Relaxed surfaces of BaZrO3 (Pm-3m)

Miller indices refer to the conventional cell with roughly a = 4.2 Å. A slab's termination, or an adsorbate's site, needn't be the most stable one. Unless it was free, the lattice is the bulk crystal's, which may come from another functional.

A (310) slab (16 Ba, 48 O and 16 Zr atoms), relaxed in r2SCAN+rVV10 with the first 24 atoms held:
80
Lattice="8.3872 0 0 0 13.2614 0 0 0 26.4091" pbc="T T F"
O 2.097 5.968 11.878
O 6.29 5.968 11.878
O 2.097 12.598 11.878
O 6.29 12.598 11.878
O 0 3.978 12.541
Zr 2.097 3.978 12.541
O 4.194 3.978 12.541
Zr 6.29 3.978 12.541
Ba 0 10.609 12.541
Ba 4.194 10.609 12.541
O 2.097 1.989 13.205
O 6.29 1.989 13.205
O 2.097 8.62 13.205
O 6.29 8.62 13.205
O 0 0 13.868
Zr 2.097 0 13.868
O 4.194 0 13.868
Zr 6.29 0 13.868
Ba 0 6.631 13.868
Ba 4.194 6.631 13.868
O 2.097 4.641 14.531
O 6.29 4.641 14.531
O 2.097 11.272 14.531
O 6.29 11.272 14.531
O 2.097 10.823 8.079
O 2.097 4.648 8.249
O 4.293 2.795 8.415
O 8.288 2.795 8.415
Zr 2.097 2.779 8.607
Zr 6.29 2.484 8.738
Ba 0.174 9.252 8.727
Ba 4.02 9.252 8.727
O 6.29 7.168 9.235
O 2.097 7.549 9.247
O 2.097 0.733 9.318
O 6.29 0.664 9.345
Zr 2.097 11.956 9.672
Ba 0.12 5.449 9.762
Ba 4.073 5.449 9.762
O 4.244 11.839 9.868
O 8.336 11.839 9.868
Zr 6.29 11.961 10.033
O 6.29 9.928 10.293
O 6.29 3.39 10.455
O 2.097 3.225 10.581
O 2.097 10.024 10.711
Zr 6.29 7.885 11.117
Ba 0.133 1.258 11.213
Ba 4.061 1.258 11.213
O 4.204 8.011 11.205
O 8.377 8.011 11.205
Zr 2.097 8.019 11.251
Ba 4.326 2.721 15.196
Ba 8.254 2.721 15.196
O 0.01 9.229 15.204
O 4.183 9.229 15.204
Zr 6.29 9.221 15.158
Zr 2.097 9.355 15.292
O 6.29 7.216 15.698
O 6.29 0.754 15.828
O 2.097 0.589 15.954
O 2.097 7.312 16.116
Zr 2.097 5.279 16.376
O 0.051 5.401 16.541
O 4.143 5.401 16.541
Ba 4.314 11.791 16.648
Ba 8.267 11.791 16.648
Zr 6.29 5.283 16.737
O 6.29 3.246 17.091
O 2.097 3.314 17.064
O 6.29 9.691 17.162
O 2.097 10.072 17.174
Zr 2.097 1.495 17.672
Ba 4.368 7.988 17.682
Ba 8.213 7.988 17.682
Zr 6.29 1.199 17.802
O 0.099 1.183 17.994
O 4.095 1.183 17.994
O 6.29 12.591 18.16
O 6.29 6.416 18.33
